Relaxed point defects in Ag2HgGeSe2S2 (C2)

Each is one defect in a periodic cell, named by the atoms that it adds and removes. Nearby atoms may have rearranged, and its site needn't be the most stable one. Unless it was free, the lattice is the bulk crystal's, which may come from another functional.

Au in place of one Hg atom (Ag12AuGe6Hg5S12Se12, charge +1, atomic moments summing to 1.5 μB), relaxed in r2SCAN+rVV10:
48
Lattice="3.9668 -8.5301 5.2392 3.9668 8.5301 5.2392 -5.0442 0 10.3666" pbc="T T T"
S 0.519 -1.315 1.894
Ag 1.594 -2.697 3.624
Ag 1.571 3.137 3.643
Se -0.361 1.312 4.3
Hg 3.97 -0.282 5.251
Hg 3.981 5.388 5.258
Se 1.825 -1.605 6.051
Se 1.841 4.079 6.089
Ag -0.028 0.248 6.664
S 4.396 -4.206 7.064
S -2.015 -1.269 7.061
S 4.465 1.522 7.147
Ge 2.702 -2.975 7.808
Ge 2.695 2.692 7.841
Ge 2.733 8.402 7.853
S 0.963 -4.2 8.515
S 0.928 1.516 8.543
Ag -0.975 -2.678 8.772
Ag -1.078 3.002 8.906
Ag 5.448 0.173 8.976
Se -3.041 1.279 9.527
Se 3.577 -1.636 9.613
Se 3.572 4.111 9.559
Hg 1.448 -6.017 10.439
Hg 1.447 -0.291 10.43
Hg 1.454 5.411 10.436
Se -0.689 -1.647 11.212
Se 5.944 1.267 11.295
Se -0.677 4.108 11.275
Ag -2.534 0.184 11.838
Ag 3.991 2.99 11.917
Ag 3.894 -2.678 12.04
S 1.934 -4.179 12.322
S 1.968 1.524 12.292
Ge 0.185 -2.966 13.034
Ge 0.195 2.692 12.999
Ge 0.158 8.395 12.988
S -1.565 1.51 13.691
S -1.493 -4.22 13.768
S 4.921 -1.285 13.774
Ag 2.948 0.24 14.148
Se 1.06 4.09 14.736
Se 1.066 -1.588 14.779
Au -1.062 -5.958 15.617
Se 3.249 1.29 16.528
Ag 1.316 -2.686 17.206
Ag 1.342 3.138 17.176
S 2.389 -1.332 18.955

Au in place of one Hg atom (Ag12AuGe6Hg5S12Se12, charge +3), loosely relaxed in r2SCAN+rVV10:
48
Lattice="3.9668 -8.5301 5.2392 3.9668 8.5301 5.2392 -5.0442 0 10.3666" pbc="T T T"
S 0.537 -1.293 1.915
Ag 1.548 -2.735 3.623
Ag 1.508 3.092 3.659
Se -0.369 1.302 4.369
Se 1.86 -1.608 6.011
Se 1.853 4.103 6.076
Ag 0.003 0.143 6.694
S 4.357 -4.233 7.084
S -2.025 -1.266 7.091
S 4.442 1.513 7.191
Ge 2.706 -2.928 7.83
Ge 2.678 2.721 7.846
Ge 2.752 8.43 7.864
S 0.961 -4.186 8.5
S 0.885 1.537 8.517
Ag -0.998 -2.732 8.756
Ag -1.112 2.996 8.909
Ag 5.409 0.133 9.016
Se -3.099 1.305 9.53
Se 3.558 4.098 9.6
Se 3.562 -1.641 9.694
Hg 1.432 -5.985 10.422
Hg 1.44 -0.224 10.404
Hg 1.455 5.427 10.451
Se -0.694 -1.613 11.164
Se 5.972 1.283 11.282
Se -0.683 4.126 11.265
Ag -2.527 0.189 11.795
Ag 3.994 2.945 11.956
Ag 3.869 -2.747 12.119
S 1.893 -4.179 12.345
S 1.965 1.526 12.312
Ge 0.167 -2.9 13.027
Ge 0.183 2.719 12.997
Ge 0.135 8.414 12.97
S -1.52 -4.202 13.721
S -1.587 1.525 13.664
S 4.942 -1.279 13.756
Ag 2.9 0.122 14.1
Se 1.042 4.081 14.769
Se 1.03 -1.61 14.857
Au -1.126 -5.901 15.514
Hg -1.079 -0.19 15.6
Hg -1.057 5.434 15.625
Se 3.25 1.259 16.454
Ag 1.37 3.032 17.176
Ag 1.269 -2.759 17.282
S 2.37 -1.32 18.935

Au in place of one Hg atom (Ag12AuGe6Hg5S12Se12, charge -1), loosely relaxed in r2SCAN+rVV10:
48
Lattice="3.9668 -8.5301 5.2392 3.9668 8.5301 5.2392 -5.0442 0 10.3666" pbc="T T T"
S 0.5 -1.357 1.927
Ag 1.669 -2.706 3.644
Ag 1.517 3.063 3.652
Se -0.409 1.222 4.348
Hg 3.987 -0.4 5.293
Hg 3.99 5.352 5.273
Se 1.813 -1.646 6.094
Se 1.833 4.06 6.089
Ag -0.09 0.203 6.757
S 4.398 -4.252 7.048
S -2.044 -1.384 7.055
S 4.491 1.509 7.118
Ge 2.711 -3.047 7.827
Ge 2.712 2.654 7.823
Ge 2.678 8.338 7.854
S 0.926 -4.165 8.575
S 0.955 1.512 8.568
Ag -0.919 3.195 8.832
Ag -0.946 -2.505 8.977
Ag 5.602 0.351 9.005
Se -2.837 1.285 9.414
Se 3.583 -1.532 9.483
Se 3.572 4.097 9.528
Hg 1.41 -0.428 10.444
Hg 1.409 5.284 10.446
Hg 1.41 -6.05 10.455
Se -0.742 4.053 11.325
Se -0.765 -1.534 11.389
Se 5.849 1.28 11.418
Ag 3.908 -2.541 11.872
Ag -2.799 0.441 11.878
Ag 3.883 3.098 11.945
S 1.945 -4.116 12.238
S 1.933 1.511 12.274
Ge 0.161 -3.019 13.039
Ge 0.175 2.648 13.038
Ge 0.191 8.35 13.038
S -1.449 -4.278 13.839
S 4.898 -1.377 13.807
S -1.563 1.471 13.773
Ag 3.008 0.281 14.12
Se 1.098 -1.598 14.741
Se 1.082 4.086 14.732
Au -0.888 -6.343 15.826
Se 3.233 1.221 16.555
Ag 1.261 -2.618 17.173
Ag 1.352 3.194 17.201
S 2.392 -1.355 18.981

Au in place of one Hg atom (Ag12AuGe6Hg5S12Se12, atomic moments summing to 0.8 μB), relaxed in r2SCAN+rVV10:
48
Lattice="3.9668 -8.5301 5.2392 3.9668 8.5301 5.2392 -5.0442 0 10.3666" pbc="T T T"
S 0.494 -1.343 1.941
Ag 1.644 -2.795 3.568
Ag 1.52 3.061 3.662
Se -0.425 1.264 4.341
Hg 3.991 -0.332 5.297
Hg 4.01 5.338 5.299
Au 4.152 -6.274 5.515
Se 1.83 -1.659 6.026
Se 1.839 4.064 6.091
Ag -0.022 0.174 6.707
S 4.434 -4.228 7.064
S -2.046 -1.313 7.075
S 4.49 1.536 7.142
Ge 2.712 -3.022 7.794
Ge 2.696 2.665 7.844
Ge 2.679 8.349 7.877
S 0.949 -4.19 8.529
S 0.948 1.488 8.554
Ag -0.924 3.142 8.812
Ag -0.917 -2.565 8.879
Ag 5.521 0.23 8.974
Se 3.548 -1.574 9.533
Se -2.868 1.323 9.458
Se 3.535 4.112 9.553
Hg 1.401 -6.019 10.479
Hg 1.383 -0.387 10.474
Hg 1.396 5.36 10.476
Se -0.786 -1.594 11.336
Se -0.735 4.058 11.298
Se 5.887 1.247 11.357
Ag 3.91 -2.61 11.937
Ag -2.729 0.371 11.866
Ag 3.957 3.032 11.917
S 1.922 -4.117 12.269
S 1.94 1.518 12.272
Ge 0.178 2.662 13.023
Ge 0.17 8.404 13.043
Ge 0.15 -2.996 13.066
S -1.449 -4.291 13.844
S 4.88 -1.343 13.808
S -1.562 1.482 13.755
Ag 2.965 0.273 14.136
Se 1.087 4.096 14.716
Se 1.082 -1.594 14.776
Se 3.214 1.262 16.556
Ag 1.319 -2.64 17.226
Ag 1.342 3.225 17.197
S 2.413 -1.344 19.003

Au in place of one Hg atom (Ag12AuGe6Hg5S12Se12, charge +2, atomic moments summing to 0.8 μB), relaxed in r2SCAN+rVV10:
48
Lattice="3.9668 -8.5301 5.2392 3.9668 8.5301 5.2392 -5.0442 0 10.3666" pbc="T T T"
S 0.511 -1.306 1.907
Ag 1.586 -2.733 3.584
Ag 1.536 3.106 3.643
Se -0.366 1.308 4.331
Hg 3.972 -0.202 5.247
Se 1.845 -1.594 5.997
Se 1.846 4.081 6.081
Ag 0.004 0.202 6.679
S 4.401 -4.209 7.063
S -2.011 -1.254 7.082
S 4.47 1.528 7.177
Ge 2.71 -2.941 7.784
Ge 2.688 2.7 7.845
Ge 2.733 8.425 7.856
S 0.982 -4.195 8.48
S 0.914 1.522 8.544
Ag -0.969 -2.712 8.752
Ag -1.09 2.983 8.922
Ag 5.435 0.128 8.986
Se -3.046 1.281 9.546
Se 3.57 -1.654 9.64
Se 3.558 4.121 9.567
Hg 1.451 -5.972 10.434
Hg 1.446 -0.273 10.423
Hg 1.457 5.461 10.434
Se -0.683 -1.655 11.192
Se 5.948 1.271 11.274
Se -0.659 4.125 11.266
Ag -2.527 0.148 11.832
Ag 3.996 2.97 11.911
Ag 3.887 -2.719 12.073
S 1.978 1.526 12.29
S 1.915 -4.181 12.357
Ge 0.201 2.701 12.991
Ge 0.159 8.422 12.979
Ge 0.177 -2.936 13.054
S -1.571 1.52 13.663
S -1.499 -4.222 13.766
S 4.918 -1.269 13.756
Ag 2.911 0.192 14.134
Se 1.061 4.087 14.742
Se 1.048 -1.586 14.835
Au -1.063 -5.953 15.615
Hg -1.058 5.394 15.623
Se 3.259 1.293 16.493
Ag 1.372 3.104 17.177
Ag 1.321 -2.722 17.253
S 2.401 -1.32 18.942

One Ge vacancy (Ag16Ge7Hg8S16Se16), relaxed in r2SCAN+rVV10:
63
Lattice="5.0442 0 -10.3666 -10.4556 0 -5.2952 2.8893 11.3735 20.8451" pbc="T T T"
Ag -2.961 0.116 -14.038
Se -5.871 1.256 -11.21
Ag -5.61 0.076 -8.825
S -0.983 1.652 -8.559
Ge -2.757 2.825 -7.871
S -4.419 1.534 -7.153
Ag 0.004 0.268 -6.78
Se -8.345 1.195 -6.133
Se -1.915 4.196 -6.105
Hg 2.593 2.594 -4.85
Se -6.069 3.975 -4.49
Se 0.444 1.181 -4.312
Ag -1.51 3.03 -3.805
S 3.186 4.577 -3.335
S -3.418 1.512 -3.201
Ge -5.204 2.735 -2.633
S -0.404 4.375 -2.018
S -6.943 1.536 -1.932
Ag 3.958 2.908 -1.695
Ag -2.3 5.982 -1.628
Ag -2.463 0.028 -1.4
Se -4.373 4.238 -0.97
Hg -0.106 2.433 -0.219
Hg -6.488 5.544 -0.069
Hg 6.336 5.523 -0.075
Se -2.116 6.969 0.804
Se -2.176 1.33 0.909
Ag -4.107 3.232 1.435
Ag 2.559 5.711 1.625
S 0.501 4.266 1.786
Se -1.124 5.573 2.595
S -2.9 4.386 3.247
S 3.269 7.302 3.383
S -2.977 9.947 3.393
Ag 1.467 2.949 3.646
Ag -4.902 5.852 3.771
Ag 0.879 8.224 4.184
Hg -1.736 8.007 5.045
Se 1.811 4.197 5.988
Se -4.352 7.115 5.994
Ag 0.031 6.252 6.15
Se 1.938 9.813 6.101
Ag -6.51 8.411 6.823
Ag 6.417 8.788 6.786
S -2.112 10.104 7.081
S 4.477 7.214 7.225
Ge -3.717 5.655 7.721
Ge -3.797 11.287 7.819
Ge 2.72 8.432 7.877
S 0.904 7.237 8.387
Ag -1.072 8.741 8.862
Se -2.937 6.912 9.603
Se 3.518 9.698 9.729
Hg -4.989 8.387 10.345
Hg 1.441 11.118 10.472
Se -0.707 9.815 11.271
S 1.768 7.184 12.316
S -4.564 9.833 12.521
Ge 0.051 8.418 13.045
Ge -6.324 11.134 12.998
S 4.867 10.101 13.763
Se 1.035 9.782 14.756
Hg -1.002 11.198 15.692

Sb in place of one S atom (Ag12Ge6Hg6S11SbSe12, charge -1), loosely relaxed in r2SCAN+rVV10:
48
Lattice="3.9668 -8.5301 5.2392 3.9668 8.5301 5.2392 -5.0442 0 10.3666" pbc="T T T"
S 0.493 -1.372 1.918
Ag 1.625 -2.618 3.735
Ag 1.725 2.794 3.893
Se -0.52 1.278 4.259
Hg 3.949 5.282 5.296
Hg 4.133 -6.031 5.568
Se 1.783 -1.565 6.154
Se 1.812 4.052 6.18
Ag -0.068 0.337 6.667
S -2.014 -1.297 6.93
S 4.407 1.514 7.083
Sb 4.865 -4.079 7.264
Ge 2.658 8.3 7.815
Ge 2.61 -3.041 7.914
Ge 2.695 2.669 7.91
S 0.769 -4.134 8.579
S 0.872 1.58 8.574
Ag 5.454 0.026 8.747
Ag -1.117 -2.496 8.848
Ag -1.014 3.259 8.944
Se -2.829 1.223 9.429
Se 3.378 -1.497 9.61
Se 3.603 4.106 9.593
Hg 1.262 -6.038 10.358
Hg 1.241 -0.262 10.485
Hg 1.429 5.255 10.463
Se 5.842 1.05 11.201
Se -0.84 -1.62 11.285
Se -0.743 4.141 11.38
Ag 3.851 -2.623 11.92
Ag -2.722 0.337 11.9
Ag 4.157 2.935 11.922
S 1.902 -4.226 12.216
S 1.957 1.619 12.206
Ge 0.158 -3.038 12.931
Ge 0.178 2.662 13.036
Ge 0.225 8.364 12.998
S -1.512 -4.204 13.772
S 4.874 -1.381 13.796
S -1.416 1.309 13.765
Ag 3.194 0.499 14.009
Se 1.178 -1.451 14.416
Se 1.059 4.078 14.751
Hg -0.979 -0.632 15.707
Se 3.143 1.186 16.555
Ag 1.423 -2.078 16.887
Ag 1.279 3.143 17.217
S 2.492 -1.378 18.989

Sb in place of one S atom (Ag12Ge6Hg6S11SbSe12, charge +1), relaxed in r2SCAN+rVV10:
48
Lattice="3.9668 -8.5301 5.2392 3.9668 8.5301 5.2392 -5.0442 0 10.3666" pbc="T T T"
S 0.55 -1.222 1.962
Ag 1.526 -2.661 3.72
Ag 1.799 2.504 4.409
Hg 3.906 -5.991 5.33
Hg 4.035 5.405 5.387
Hg 3.842 -0.238 5.5
Se 1.733 -1.631 6.129
Ag -0.029 0.633 6.272
Se 1.852 4.248 6.289
S -1.88 -1.111 6.954
S 4.515 1.672 7.096
Sb 4.65 -4.595 7.523
Ge 2.575 -3.005 7.922
Ge 2.736 2.745 7.935
S 1.053 1.37 8.41
S 0.678 -4.043 8.499
Ag 5.487 -0.084 8.549
Ag -0.893 2.852 8.523
Ag -1.017 -2.231 8.957
Se 3.285 -6.803 9.238
Se -2.944 1.332 9.368
Se 3.445 -1.524 9.588
Se 3.618 4.056 9.692
Hg 0.993 -5.638 10.46
Hg 1.344 -0.266 10.569
Hg 1.589 5.446 10.616
Se 5.736 1.01 11.04
Se -0.484 3.829 11.068
Se -0.781 -1.548 11.444
Ag -2.675 0.419 11.764
Ag 4.108 2.823 11.993
Ag 3.806 -2.369 12.057
S 1.925 -4.042 12.331
S 2.022 1.448 12.419
Ge 6.626 -0.09 12.915
Ge 0.214 8.424 12.932
Ge 0.262 2.67 13.025
Ge 0.102 -3.016 13.122
S -1.625 -4.267 13.71
S -1.411 1.338 13.673
S 5.018 -1.261 13.896
Ag 2.754 -0.175 14.173
Se 1.073 4.268 14.604
Se 0.84 -1.77 15.045
Se 3.185 1.185 16.433
Ag 1.4 3.245 16.935
Ag 1.731 -2.999 17.175
S 2.525 -1.408 18.914

Sb in place of one S atom (Ag12Ge6Hg6S11SbSe12, atomic moments summing to 0.6 μB), loosely relaxed in r2SCAN+rVV10:
48
Lattice="3.9668 -8.5301 5.2392 3.9668 8.5301 5.2392 -5.0442 0 10.3666" pbc="T T T"
S 0.508 -1.29 1.939
Ag 1.601 -2.607 3.715
Ag 1.733 2.686 4.091
Se -0.601 1.419 4.221
Hg 3.923 5.384 5.349
Hg 3.896 -0.371 5.437
Hg 3.952 -5.989 5.53
Se 1.714 -1.592 6.145
Se 1.797 4.132 6.239
Ag -0.096 0.454 6.565
S -1.987 -1.247 6.997
S 4.489 1.607 7.07
Sb 4.823 -4.235 7.328
Ge 2.647 8.352 7.811
Ge 2.601 -2.97 7.919
Ge 2.727 2.692 7.913
S 1.017 1.435 8.547
Ag -0.976 2.901 8.52
S 0.774 -4.089 8.567
Ag 5.488 0.086 8.712
Ag -1.012 -2.371 8.936
Se -2.953 1.303 9.419
Se 3.427 -1.447 9.585
Se 3.644 4.101 9.593
Hg 1.155 -5.898 10.414
Hg 1.518 5.333 10.56
Hg 1.334 -0.285 10.654
Se -0.583 3.831 11.108
Se 5.743 1.041 11.205
Se -0.818 -1.563 11.399
Ag -2.735 0.403 11.832
Ag 3.816 -2.483 11.927
Ag 4.101 2.996 11.932
S 1.884 -4.087 12.236
S 2.04 1.554 12.377
Ge 0.237 2.681 13.044
Ge 0.195 8.39 12.997
Ge 0.096 -3.03 13.051
S -1.595 -4.26 13.749
S -1.412 1.343 13.706
S 4.95 -1.42 13.837
Ag 2.982 0.084 14.093
Se 1.015 4.245 14.665
Se 0.963 -1.583 14.762
Se 3.143 1.176 16.511
Ag 1.867 -2.659 16.92
Ag 1.371 3.219 17.013
S 2.457 -1.38 18.943

Ti in place of one Ge atom (Ag12Ge5Hg6S12Se12Ti), loosely relaxed in r2SCAN+rVV10:
48
Lattice="3.9668 -8.5301 5.2392 3.9668 8.5301 5.2392 -5.0442 0 10.3666" pbc="T T T"
S 0.486 -1.316 1.842
Ag 1.58 -2.553 3.668
Ag 1.592 3.144 3.706
Se -0.375 1.294 4.275
Hg 3.935 5.328 5.244
Se 1.811 -1.573 6.079
Se 1.789 4.099 6.143
Ag -0.084 0.291 6.668
S 4.463 -4.233 7.063
S -2.005 -1.326 7.052
S 4.453 1.504 7.097
Ti 2.699 -3.022 7.829
Ge 2.698 2.662 7.833
Ge 2.704 8.372 7.831
S 0.952 -4.238 8.609
S 0.948 1.494 8.559
Ag -0.967 -2.643 8.862
Ag -0.936 3.136 8.881
Ag 5.495 0.272 8.96
Se -2.871 1.246 9.454
Se 3.607 4.109 9.516
Se 3.583 -1.573 9.581
Hg 1.433 -6.104 10.467
Hg 1.427 -0.361 10.453
Hg 1.47 5.323 10.452
Se -0.718 -1.628 11.295
Se -0.693 4.095 11.305
Se 5.79 1.269 11.365
Ag -2.616 0.262 11.874
Ag 3.867 3.139 11.943
Ag 3.837 -2.545 11.992
S 1.937 -4.184 12.28
S 1.945 1.52 12.285
Ge 0.181 -3.028 13.015
Ge 0.181 2.668 13.016
Ge 0.18 8.34 13.014
S -1.572 1.497 13.732
S -1.566 -4.189 13.756
S 4.933 -1.323 13.823
Ag 3.006 0.275 14.125
Se 1.082 -1.603 14.717
Se 1.046 4.093 14.733
Hg -1.05 -6.102 15.594
Hg -1.068 -0.373 15.598
Se 3.238 1.234 16.56
Ag 1.313 -2.615 17.147
Ag 1.318 3.122 17.156
S 2.377 -1.339 18.975

Ti in place of one Ge atom (Ag12Ge5Hg6S12Se12Ti, charge +2), relaxed in r2SCAN+rVV10:
48
Lattice="3.9668 -8.5301 5.2392 3.9668 8.5301 5.2392 -5.0442 0 10.3666" pbc="T T T"
S 0.46 -1.31 1.857
Ag 1.655 3.203 3.506
Ag 1.334 -2.625 3.745
Se -0.287 1.304 4.2
Hg 3.84 5.402 5.335
Se 1.75 -1.368 5.998
Se 1.713 4.05 6.046
Ag -0.187 0.364 6.662
S 4.033 -4.485 7.031
S -1.963 -1.357 7.118
S 4.4 1.546 7.093
Ti 3.311 -2.277 7.516
Ge 2.658 2.742 7.813
Ge 2.677 8.405 7.783
S 2.226 -4.261 8.114
S 0.889 1.572 8.517
Ag 5.291 -0.067 8.747
Ag -1.104 3.031 9.008
Ag -1.475 -2.526 9.206
Se -3.013 1.189 9.471
Se 3.549 4.011 9.627
Se 3.398 -1.523 9.761
Hg 1.529 5.476 10.374
Hg 1.575 0.238 10.594
Hg 1.689 -6.198 10.748
Se 5.667 1.105 11.211
Se -0.381 -1.513 11.271
Se -0.617 4.189 11.294
Ag -2.494 -0.014 11.758
Ag 3.899 -2.633 12.109
Ag 4.298 3.176 12.145
S 1.928 -4.178 12.375
S 2.15 1.786 12.522
Ge 0.166 8.288 12.969
Ge 0.152 -3.005 13.058
Ge 0.247 2.848 13.056
S -1.545 1.565 13.476
S -1.681 -4.08 13.707
S 4.899 -1.231 13.853
Ag 2.678 0 14.162
Se 0.842 -1.717 14.996
Se 0.938 4.037 14.985
Hg -1.351 -6.257 15.168
Hg -1.22 -0.011 15.414
Se 3.348 1.166 16.456
Ag 1.227 -2.921 17.326
Ag 1.504 2.804 17.32
S 2.356 -1.392 18.949

Ti in place of one Ge atom (Ag12Ge5Hg6S12Se12Ti, charge -2), loosely relaxed in r2SCAN+rVV10:
48
Lattice="3.9668 -8.5301 5.2392 3.9668 8.5301 5.2392 -5.0442 0 10.3666" pbc="T T T"
S 0.484 -1.308 1.858
Ag 1.559 -2.633 3.627
Ag 1.52 3.089 3.703
Se -0.383 1.27 4.297
Hg 3.93 -0.384 5.225
Hg 3.922 5.38 5.221
Se 1.74 -1.586 6.048
Se 1.784 4.132 6.124
Ag -0.08 0.283 6.706
S 4.485 -4.134 7.119
S -2.024 -1.313 7.065
S 4.436 1.53 7.077
Ti 2.678 -2.945 7.827
Ge 2.694 2.707 7.831
Ge 2.694 8.384 7.834
S 0.914 -4.18 8.575
S 0.953 1.517 8.566
Ag -0.985 3.083 8.796
Ag -0.98 -2.574 8.916
Ag 5.424 0.282 8.946
Se -2.829 1.212 9.478
Se 3.584 -1.558 9.606
Se 3.602 4.11 9.555
Hg 1.362 -6.046 10.364
Hg 1.39 -0.359 10.445
Hg 1.463 5.385 10.437
Se 5.814 1.262 11.35
Se -0.688 4.069 11.25
Se -0.779 -1.603 11.357
Ag 3.846 -2.575 12.021
Ag -2.635 0.288 11.956
Ag 3.916 3.048 11.967
S 1.909 -4.156 12.254
S 1.926 1.544 12.291
Ge 0.168 -3.009 13.034
Ge 0.184 2.725 13.021
Ge 0.172 8.377 13.021
S -1.552 -4.207 13.776
S 4.903 -1.292 13.827
S -1.561 1.552 13.764
Ag 2.936 0.259 14.123
Se 1.089 -1.612 14.738
Se 1.051 4.133 14.747
Hg -0.95 -6.024 15.724
Se 3.205 1.241 16.567
Ag 1.438 -2.632 17.154
Ag 1.317 3.112 17.177
S 2.36 -1.285 18.993

Ti in place of one Ge atom (Ag12Ge5Hg6S12Se12Ti, charge -1, atomic moments summing to 0.8 μB), loosely relaxed in r2SCAN+rVV10:
48
Lattice="3.9668 -8.5301 5.2392 3.9668 8.5301 5.2392 -5.0442 0 10.3666" pbc="T T T"
S 0.487 -1.317 1.841
Ag 1.584 -2.564 3.656
Ag 1.573 3.117 3.708
Se -0.37 1.275 4.28
Hg 3.949 -0.382 5.225
Hg 3.927 5.344 5.239
Se 1.783 -1.579 6.068
Se 1.787 4.102 6.137
Ag -0.083 0.287 6.68
S 4.483 -4.221 7.074
S -2.007 -1.327 7.055
S 4.446 1.508 7.093
Ti 2.699 -3.003 7.829
Ge 2.701 2.676 7.833
Ge 2.705 8.374 7.83
S 0.931 -4.232 8.595
S 0.957 1.5 8.559
Ag -0.977 -2.639 8.875
Ag -0.939 3.118 8.868
Ag 5.483 0.268 8.953
Se -2.857 1.233 9.455
Se 3.616 4.112 9.522
Se 3.606 -1.579 9.593
Hg 1.402 -6.074 10.412
Hg 1.477 5.339 10.444
Hg 1.448 -0.369 10.451
Se -0.724 -1.62 11.302
Se -0.683 4.098 11.291
Se 5.786 1.253 11.361
Ag -2.608 0.255 11.886
Ag 3.878 3.111 11.941
Ag 3.836 -2.559 12.003
S 1.931 -4.183 12.282
S 1.938 1.529 12.292
Ge 0.181 -3.019 13.015
Ge 0.182 2.689 13.018
Ge 0.182 8.346 13.015
S -1.566 1.51 13.73
S -1.559 -4.189 13.754
S 4.931 -1.321 13.824
Ag 2.992 0.262 14.121
Se 1.085 -1.601 14.716
Se 1.042 4.099 14.748
Hg -1.021 -6.073 15.643
Se 3.228 1.221 16.562
Ag 1.338 -2.62 17.138
Ag 1.324 3.102 17.17
S 2.377 -1.334 18.973

Si in place of one Se atom (Ag12Ge6Hg6S12Se11Si, charge -2), loosely relaxed in r2SCAN+rVV10:
48
Lattice="3.9668 -8.5301 5.2392 3.9668 8.5301 5.2392 -5.0442 0 10.3666" pbc="T T T"
S 0.458 -1.45 1.812
Ge -1.184 -0.186 2.75
Ag 1.144 2.8 3.38
Ag 1.591 -2.442 3.768
Si -0.099 1.087 4.41
Hg 3.828 -0.223 5.129
Hg 3.97 5.235 5.274
Hg 3.937 -6.018 5.364
Se 1.811 3.916 5.985
Se 1.773 -1.477 6.176
Ag -0.209 0.339 6.702
S 4.546 -3.99 6.973
S -2.079 -1.353 7.142
S 4.429 1.537 7.123
Ge 2.709 -2.988 7.786
Ge 2.664 2.698 7.852
S 1.036 -4.205 8.559
S 0.931 1.523 8.624
Ag -0.828 -2.607 8.873
Ag 5.458 0.242 8.939
Ag -1.014 3.148 8.851
Se -2.941 1.268 9.538
Se 3.567 4.155 9.528
Se 3.578 -1.608 9.567
Hg 1.407 5.475 10.337
Hg 1.727 -6.431 10.403
Hg 1.471 -0.346 10.478
Se -0.718 -1.56 11.303
Se -0.661 4.123 11.286
Se 5.825 1.152 11.378
Ag 3.888 -2.832 11.907
Ag 4.013 3.108 11.901
Ag -2.717 0.223 11.976
S 1.812 -4.203 12.259
S 2.043 1.53 12.294
Ge 0.16 -2.975 13.033
Ge 0.268 2.696 12.976
Ge 0.134 8.371 13.071
S 4.852 -1.385 13.675
S -1.56 1.646 13.675
S -1.601 -4.127 13.774
Ag 3.11 0.352 14.213
Se 1.002 -1.424 14.657
Se 1.123 4.098 14.716
Se 3.244 1.288 16.632
Ag 1.449 -2.387 17.01
Ag 1.316 3.141 17.168
S 2.372 -1.359 19.029

Si in place of one Se atom (Ag12Ge6Hg6S12Se11Si), loosely relaxed in r2SCAN+rVV10:
48
Lattice="3.9668 -8.5301 5.2392 3.9668 8.5301 5.2392 -5.0442 0 10.3666" pbc="T T T"
S 0.492 -1.317 1.815
Ge -1.198 -0.084 2.65
Ag 1.475 -2.542 3.685
Ag 1.433 2.918 3.948
Si -0.246 1.165 4.519
Se 1.906 -1.632 6.112
Se 1.876 4.188 6.179
Ag 0.019 0.162 6.775
S -2.018 -1.245 6.909
S 4.489 1.559 7.122
S 4.379 -4.397 7.3
Ge 2.677 -3.041 7.908
Ge 2.733 2.708 7.859
S 0.96 1.562 8.578
S 0.888 -4.097 8.655
Ag -1.01 -2.432 8.803
Ag 5.577 0.262 8.934
Ag -0.978 3.187 8.851
Se -2.88 1.242 9.449
Se 3.612 -1.563 9.54
Se 3.577 4.108 9.595
Hg 1.356 5.38 10.246
Hg 1.627 -6.234 10.344
Hg 1.474 -0.354 10.487
Se -0.714 -1.541 11.318
Se -0.696 4.11 11.295
Se 5.789 1.262 11.353
Ag -2.661 0.314 11.933
Ag 3.756 -2.587 11.961
Ag 3.949 3.138 12.025
S 1.85 -4.169 12.264
S 1.993 1.522 12.306
Ge 0.166 8.43 12.93
Ge 0.16 -2.982 13.033
Ge 0.236 2.704 12.988
S 4.906 -1.282 13.716
S -1.526 1.549 13.744
S -1.603 -4.126 13.782
Ag 2.924 0.232 14.217
Se 1.12 4.151 14.682
Se 1.074 -1.657 14.822
Hg -1.103 -6.087 15.496
Hg -1.023 -0.283 15.628
Hg -1.009 5.388 15.584
Se 3.246 1.374 16.541
Ag 1.324 3.216 17.128
Ag 1.179 -2.775 17.24
S 2.425 -1.354 18.886

Si in place of one Se atom (Ag12Ge6Hg6S12Se11Si, charge +2), loosely relaxed in r2SCAN+rVV10:
48
Lattice="3.9668 -8.5301 5.2392 3.9668 8.5301 5.2392 -5.0442 0 10.3666" pbc="T T T"
S 0.439 -0.597 2.575
Ag 1.756 -2.541 3.271
Ag 1.376 2.858 4.047
Si 0.015 0.813 4.117
Hg 3.814 -0.235 5.298
Hg 3.794 -6.098 5.387
Se 1.817 -1.825 6.014
Se 1.806 4.302 6.187
Ag 0.266 0.347 6.461
S -1.857 -1.065 7.005
S 4.435 1.68 7
S 4.426 -4.395 7.323
Ge -3.723 -0.11 7.826
Ge 2.699 -3.061 7.883
Ge 2.714 2.807 7.86
S 0.954 -4.337 8.485
Ag 5.569 0.09 8.472
S 1.008 1.532 8.512
Ag -0.918 -2.674 8.575
Ag -1.03 2.879 9.049
Se 3.594 -1.526 9.444
Se 3.648 4.344 9.425
Se -3.019 1.222 9.67
Hg 1.48 -0.26 10.486
Hg 1.562 5.435 10.595
Hg 0.896 -5.543 10.733
Se 5.57 1.061 11.08
Se -0.54 -1.825 11.173
Se -0.61 4.162 11.302
Ag 3.953 3.114 11.68
Ag 3.659 -2.423 11.835
Ag -2.34 -0.172 11.867
S 1.979 1.585 12.27
S 2.002 -4.162 12.522
Ge 0.191 2.697 12.995
Ge 0.197 -2.979 13.154
Ge 5.991 0.31 13.286
S -1.593 1.52 13.66
S -1.538 -4.232 13.767
S 4.774 -1.442 13.785
Ag 2.788 0.022 13.962
Se 1.159 4.121 14.681
Se 0.937 -1.6 14.933
Hg -1.11 5.081 15.412
Se 3.226 1.081 16.463
Ag 1.508 3.073 17.078
Ag 1.283 -2.783 17.299
S 2.507 -1.379 19.016
